Relaxed structures: R-3c Zr3O(0001) on P-3m1 MgI2(0001)

4 cells of Zr3O(0001) on 7 of MgI2(0001), with [11-20] along [5-4-10]; the film is strained by −2.6% and −2.6% in the plane and +2.1% along its normal. The learned potential PET-MAD placed the film on the substrate, for up to three pairs of terminations. DFT then relaxed up to 6 Å on each side of the interface, with the rest of the substrate held and the rest of the film rigid, and the same atoms of each slab alone.

The interface (42 I, 21 Mg, 20 O and 60 Zr atoms), relaxed in r2SCAN+rVV10:
143
Lattice="-2.0777 10.7959 0 -8.3107 -7.1972 0 0 0 44.8" pbc="T T F"
I -8.313 -2.403 6.578
I -4.158 -2.403 6.578
I -6.236 1.196 6.578
I -2.08 1.196 6.578
I -8.313 4.794 6.578
I -4.158 4.794 6.578
I -2.081 8.393 6.578
Mg -6.238 -3.604 8.232
Mg -8.316 -0.006 8.232
Mg -4.16 -0.006 8.232
Mg -0.005 -0.006 8.232
Mg -6.238 3.593 8.232
Mg -2.083 3.593 8.232
Mg -4.16 7.192 8.232
I -8.316 -4.802 9.893
I -6.238 -1.204 9.893
I -2.083 -1.204 9.893
I -8.316 2.395 9.893
I -4.16 2.395 9.893
I -6.238 5.993 9.893
I -2.083 5.993 9.893
I -8.311 -2.399 13.413
I -4.155 -2.399 13.413
I -6.233 1.2 13.413
I -2.078 1.199 13.413
I -8.311 4.798 13.413
I -4.155 4.798 13.413
I -2.078 8.397 13.413
Mg -6.233 -3.599 15.078
Mg -8.311 0 15.078
Mg -4.155 0 15.078
Mg 0 0 15.078
Mg -6.233 3.599 15.078
Mg -2.078 3.599 15.078
Mg -4.155 7.197 15.078
I -8.311 -4.798 16.744
I -6.233 -1.199 16.744
I -2.078 -1.2 16.744
I -8.311 2.399 16.744
I -4.155 2.399 16.744
I -6.233 5.998 16.744
I -2.078 5.998 16.744
I -6.286 1.214 20.234
I -2.089 1.201 20.182
I -8.3 -2.368 20.264
I -4.154 -2.44 20.291
I -8.329 4.819 20.295
I -4.197 4.812 20.268
I -2.096 8.365 20.276
Mg -4.171 0.019 21.841
Mg -8.322 0.014 21.934
Mg -0.044 -0.005 21.877
Mg -6.27 3.591 21.922
Mg -2.092 3.594 21.852
Mg -6.247 -3.576 21.952
Mg -4.152 7.173 21.967
I -4.166 2.391 23.545
I -8.362 -4.796 23.595
I -6.213 -1.172 23.645
I -2.103 -1.151 23.597
I -8.339 2.409 23.686
I -2.082 5.949 23.691
I -6.237 5.991 23.769
Zr -5.11 -0.959 26.625
Zr -2.005 -0.375 26.557
Zr -3.882 2.092 26.557
Zr -0.797 2.477 26.552
Zr -6.048 -3.984 26.749
Zr -8.124 -1.605 26.706
Zr -7.058 1.463 26.712
Zr -9.135 3.754 26.687
Zr -6.027 4.456 26.664
Zr -2.863 5.071 26.683
Zr -5.016 7.452 26.747
Zr -1.882 8.031 26.737
O -2.231 1.413 27.945
O -6.408 -2.161 28.021
O -7.389 3.237 28.011
O -3.259 6.844 28.013
Zr -0.519 0.792 29.246
Zr -2.518 3.213 29.249
Zr -7.795 -3.34 29.302
Zr -4.69 -2.778 29.284
Zr -6.705 -0.375 29.306
Zr -3.63 0.266 29.261
Zr -8.793 2.075 29.315
Zr -5.682 2.61 29.29
Zr -7.715 5.015 29.283
Zr -4.657 5.685 29.296
Zr -1.565 6.211 29.317
Zr -3.571 8.634 29.309
O -5.334 0.836 30.608
O -1.196 4.426 30.612
O -6.383 6.242 30.61
O -2.218 9.842 30.611
Zr -6.026 -3.998 31.942
Zr -8.145 -1.551 31.942
Zr -4.968 -0.941 31.941
Zr -1.871 -0.4 31.942
Zr -7.065 1.4 31.942
Zr -3.99 2.047 31.942
Zr -0.813 2.657 31.941
Zr -9.184 3.847 31.942
Zr -6.007 4.456 31.941
Zr -2.909 4.998 31.942
Zr -5.029 7.445 31.942
Zr -1.851 8.055 31.941
O -7.418 -5.161 33.264
O -3.262 -1.562 33.264
O -8.457 0.237 33.264
O -4.301 3.836 33.264
Zr -7.729 -3.376 34.573
Zr -4.657 -2.726 34.569
Zr -6.757 -0.396 34.57
Zr -3.573 0.223 34.573
Zr -0.502 0.872 34.569
Zr -8.768 2.022 34.573
Zr -5.696 2.671 34.569
Zr -2.601 3.203 34.57
Zr -7.795 5.002 34.57
Zr -4.612 5.621 34.573
Zr -1.541 6.27 34.569
Zr -3.64 8.601 34.57
O -6.377 -2.165 35.851
O -2.221 1.434 35.851
O -7.416 3.233 35.851
O -3.26 6.832 35.851
Zr -5.987 -3.965 37.157
Zr -8.131 -1.613 37.158
Zr -5.024 -0.924 37.164
Zr -1.831 -0.367 37.157
Zr -7.026 1.433 37.157
Zr -3.976 1.985 37.158
Zr -0.869 2.674 37.164
Zr -9.17 3.784 37.158
Zr -6.063 4.474 37.164
Zr -2.87 5.031 37.157
Zr -5.015 7.383 37.158
Zr -1.907 8.072 37.164
O -5.339 0.833 38.198
O -1.184 4.432 38.198
O -6.378 6.231 38.198
O -2.223 9.83 38.198

The strained slab of R-3c Zr3O(0001) alone (20 O and 60 Zr atoms), relaxed in r2SCAN+rVV10:
80
Lattice="-2.0777 10.7959 0 -8.3107 -7.1972 0 0 0 25.6" pbc="T T F"
Zr -8.087 -1.573 7.05
Zr -5 -0.994 7.046
Zr -3.932 2.025 7.05
Zr -0.845 2.604 7.046
Zr -9.126 3.825 7.05
Zr -6.039 4.404 7.046
Zr -4.971 7.423 7.05
Zr -1.884 8.002 7.046
Zr -6.04 -3.943 7.057
Zr -1.884 -0.344 7.057
Zr -7.079 1.455 7.057
Zr -2.923 5.054 7.057
O -6.374 -2.167 8.36
O -2.219 1.431 8.36
O -7.413 3.231 8.36
O -3.258 6.829 8.36
Zr -7.777 -3.328 9.629
Zr -4.664 -2.794 9.627
Zr -6.684 -0.369 9.62
Zr -3.622 0.27 9.629
Zr -0.509 0.805 9.627
Zr -8.816 2.07 9.629
Zr -5.703 2.604 9.627
Zr -2.528 3.23 9.62
Zr -7.722 5.029 9.62
Zr -4.661 5.668 9.629
Zr -1.548 6.203 9.627
Zr -3.567 8.628 9.62
O -5.337 0.834 10.955
O -1.181 4.433 10.955
O -6.375 6.232 10.955
O -2.22 9.831 10.955
Zr -6.02 -4.001 12.292
Zr -8.139 -1.554 12.292
Zr -4.963 -0.944 12.291
Zr -1.865 -0.402 12.292
Zr -7.059 1.397 12.292
Zr -3.984 2.045 12.292
Zr -0.807 2.655 12.291
Zr -9.178 3.844 12.292
Zr -6.001 4.454 12.291
Zr -2.904 4.996 12.292
Zr -5.023 7.443 12.292
Zr -1.846 8.053 12.291
O -7.412 -5.163 13.614
O -3.257 -1.565 13.614
O -8.451 0.235 13.614
O -4.296 3.833 13.614
Zr -7.723 -3.379 14.923
Zr -4.652 -2.729 14.918
Zr -6.751 -0.398 14.92
Zr -3.568 0.22 14.923
Zr -0.497 0.87 14.918
Zr -8.762 2.019 14.923
Zr -5.691 2.669 14.918
Zr -2.596 3.2 14.92
Zr -7.79 4.999 14.92
Zr -4.607 5.618 14.923
Zr -1.535 6.268 14.918
Zr -3.635 8.598 14.92
O -6.371 -2.167 16.201
O -2.216 1.432 16.201
O -7.41 3.231 16.201
O -3.255 6.83 16.201
Zr -5.981 -3.968 17.507
Zr -8.126 -1.616 17.507
Zr -5.018 -0.927 17.514
Zr -1.826 -0.369 17.507
Zr -7.02 1.43 17.507
Zr -3.97 1.983 17.507
Zr -0.863 2.672 17.514
Zr -9.164 3.782 17.507
Zr -6.057 4.471 17.514
Zr -2.865 5.029 17.507
Zr -5.009 7.38 17.507
Zr -1.902 8.07 17.514
O -5.334 0.831 18.548
O -1.178 4.429 18.548
O -6.372 6.229 18.548
O -2.217 9.827 18.548

The interface (42 I, 21 Mg, 20 O and 60 Zr atoms), relaxed in r2SCAN+rVV10:
143
Lattice="-2.0777 10.7959 0 -8.3107 -7.1972 0 0 0 44.8" pbc="T T F"
I -8.313 -2.403 6.812
I -4.158 -2.403 6.812
I -6.236 1.196 6.812
I -2.08 1.196 6.812
I -8.313 4.794 6.812
I -4.158 4.794 6.812
I -2.081 8.393 6.812
Mg -6.238 -3.604 8.466
Mg -8.316 -0.006 8.466
Mg -4.16 -0.006 8.466
Mg -0.005 -0.006 8.466
Mg -6.238 3.593 8.466
Mg -2.083 3.593 8.466
Mg -4.16 7.192 8.466
I -8.316 -4.802 10.127
I -6.238 -1.204 10.127
I -2.083 -1.204 10.127
I -8.316 2.395 10.127
I -4.16 2.395 10.127
I -6.238 5.993 10.127
I -2.083 5.993 10.127
I -8.311 -2.399 13.647
I -4.155 -2.399 13.647
I -6.233 1.2 13.647
I -2.078 1.199 13.647
I -8.311 4.798 13.647
I -4.155 4.798 13.647
I -2.078 8.397 13.647
Mg -6.233 -3.599 15.313
Mg -8.311 0 15.313
Mg -4.155 0 15.313
Mg 0 0 15.313
Mg -6.233 3.599 15.313
Mg -2.078 3.599 15.313
Mg -4.155 7.197 15.313
I -8.311 -4.798 16.978
I -6.233 -1.199 16.978
I -2.078 -1.2 16.978
I -8.311 2.399 16.978
I -4.155 2.399 16.978
I -6.233 5.998 16.978
I -2.078 5.998 16.978
I -8.244 -2.473 20.385
I -6.173 1.207 20.419
I -2.077 8.394 20.363
I -4.129 -2.428 20.47
I -2.052 1.165 20.474
I -4.157 4.746 20.45
I -8.275 4.795 20.472
Mg -8.28 -0.023 21.959
Mg -4.133 -0.024 22.135
Mg -10.361 3.56 22.099
Mg -2.027 3.568 22.081
Mg -4.11 7.162 22.074
Mg -6.204 -3.614 22.152
Mg -6.215 3.569 22.151
I -1.982 5.97 23.606
I -6.24 -1.156 23.729
I -8.342 2.351 23.703
I -8.271 -4.819 23.823
I -2.038 -1.285 23.796
I -4.103 2.368 23.84
I -6.19 5.962 23.841
O -5.826 -2.858 26.512
O -1.691 0.793 26.46
O -6.82 2.549 26.516
O -2.761 6.173 26.563
Zr -8.644 -5.231 27.495
Zr -5.445 -4.605 27.539
Zr -1.299 -0.964 27.479
Zr -3.38 1.315 27.536
Zr -8.566 3.091 27.512
Zr -7.523 -2.297 27.566
Zr -4.481 -1.653 27.565
Zr -9.695 0.157 27.574
Zr -6.489 0.786 27.564
Zr -5.532 3.743 27.589
Zr -2.342 4.416 27.568
Zr -4.439 6.706 27.607
O -8.938 -3.446 28.875
O -4.777 0.154 28.883
O -9.995 1.974 28.86
O -5.841 5.546 28.908
Zr -8.23 -7.041 30.136
Zr -7.235 -4.069 30.148
Zr -9.268 -1.643 30.146
Zr -8.273 1.345 30.137
Zr -2.023 2.584 30.147
Zr -3.075 7.996 30.138
Zr -4.096 -3.452 30.166
Zr -6.184 -1.012 30.155
Zr -3.073 -0.47 30.152
Zr -5.102 1.949 30.15
Zr -7.227 4.375 30.166
Zr -4.114 4.938 30.165
O -6.875 -5.84 31.479
O -2.713 -2.242 31.479
O -7.907 -0.433 31.473
O -3.745 3.155 31.48
Zr -8.591 -5.275 32.813
Zr -5.516 -4.627 32.813
Zr -7.533 -2.218 32.812
Zr -4.436 -1.676 32.813
Zr -1.361 -1.028 32.813
Zr -9.63 0.123 32.813
Zr -6.555 0.771 32.813
Zr -3.378 1.381 32.812
Zr -8.572 3.18 32.812
Zr -5.474 3.722 32.813
Zr -2.399 4.37 32.813
Zr -4.417 6.779 32.812
O -5.829 -2.836 34.133
O -1.674 0.763 34.133
O -6.868 2.562 34.133
O -2.713 6.161 34.133
Zr -8.281 -7.07 35.438
Zr -7.225 -4.002 35.438
Zr -4.126 -3.472 35.438
Zr -9.32 -1.673 35.438
Zr -6.139 -1.049 35.446
Zr -3.07 -0.403 35.438
Zr -8.264 1.396 35.438
Zr -5.165 1.926 35.438
Zr -1.983 2.55 35.446
Zr -7.178 4.349 35.446
Zr -4.109 4.995 35.438
Zr -3.022 7.948 35.446
O -8.943 -3.439 36.708
O -4.787 0.16 36.708
O -9.981 1.959 36.708
O -5.826 5.558 36.708
Zr -8.59 -5.23 38.047
Zr -4.434 -1.631 38.047
Zr -9.628 0.168 38.047
Zr -5.473 3.767 38.047
Zr -5.455 -4.647 38.057
Zr -7.573 -2.256 38.052
Zr -1.3 -1.048 38.057
Zr -6.494 0.751 38.057
Zr -3.417 1.342 38.052
Zr -8.612 3.142 38.052
Zr -2.339 4.349 38.057
Zr -4.456 6.74 38.052

The strained slab of R-3c Zr3O(0001) alone (20 O and 60 Zr atoms), relaxed in r2SCAN+rVV10:
80
Lattice="-2.0777 10.7959 0 -8.3107 -7.1972 0 0 0 25.6" pbc="T T F"
O -5.826 -2.844 6.994
O -1.671 0.755 6.995
O -6.865 2.554 6.994
O -2.71 6.152 6.994
Zr -8.644 -5.256 8.044
Zr -5.447 -4.593 8.035
Zr -7.524 -2.3 8.045
Zr -4.489 -1.657 8.044
Zr -1.291 -0.995 8.035
Zr -9.683 0.142 8.044
Zr -6.485 0.805 8.035
Zr -3.368 1.299 8.045
Zr -8.562 3.098 8.045
Zr -5.528 3.741 8.044
Zr -2.33 4.403 8.035
Zr -4.407 6.697 8.045
O -8.937 -3.448 9.369
O -4.781 0.15 9.369
O -9.975 1.95 9.369
O -5.82 5.548 9.369
Zr -8.221 -7.053 10.641
Zr -7.223 -4.069 10.639
Zr -4.065 -3.454 10.641
Zr -9.259 -1.655 10.641
Zr -6.175 -1.02 10.643
Zr -3.068 -0.47 10.639
Zr -8.262 1.329 10.639
Zr -5.104 1.944 10.641
Zr -2.019 2.578 10.643
Zr -7.213 4.378 10.643
Zr -4.107 4.928 10.639
Zr -3.058 7.976 10.643
O -6.858 -5.845 11.968
O -2.702 -2.247 11.968
O -7.897 -0.447 11.968
O -3.741 3.151 11.968
Zr -8.58 -5.282 13.305
Zr -5.505 -4.634 13.305
Zr -7.522 -2.225 13.303
Zr -4.425 -1.683 13.305
Zr -1.35 -1.035 13.305
Zr -9.619 0.116 13.305
Zr -6.544 0.764 13.305
Zr -3.367 1.374 13.303
Zr -8.561 3.173 13.303
Zr -5.464 3.715 13.305
Zr -2.389 4.363 13.305
Zr -4.406 6.772 13.303
O -5.819 -2.843 14.624
O -1.663 0.756 14.624
O -6.857 2.555 14.624
O -2.702 6.154 14.624
Zr -8.271 -7.077 15.93
Zr -7.214 -4.009 15.929
Zr -4.115 -3.479 15.93
Zr -9.31 -1.679 15.93
Zr -6.128 -1.056 15.937
Zr -3.059 -0.41 15.929
Zr -8.253 1.389 15.929
Zr -5.154 1.919 15.93
Zr -1.973 2.543 15.937
Zr -7.167 4.342 15.937
Zr -4.098 4.988 15.929
Zr -3.012 7.941 15.937
O -8.932 -3.446 17.199
O -4.777 0.153 17.199
O -9.971 1.952 17.199
O -5.816 5.551 17.199
Zr -8.579 -5.237 18.538
Zr -5.445 -4.654 18.548
Zr -7.562 -2.263 18.544
Zr -4.424 -1.638 18.538
Zr -1.289 -1.055 18.548
Zr -9.618 0.161 18.538
Zr -6.484 0.744 18.548
Zr -3.407 1.335 18.544
Zr -8.601 3.135 18.544
Zr -5.463 3.76 18.538
Zr -2.328 4.342 18.548
Zr -4.446 6.733 18.544
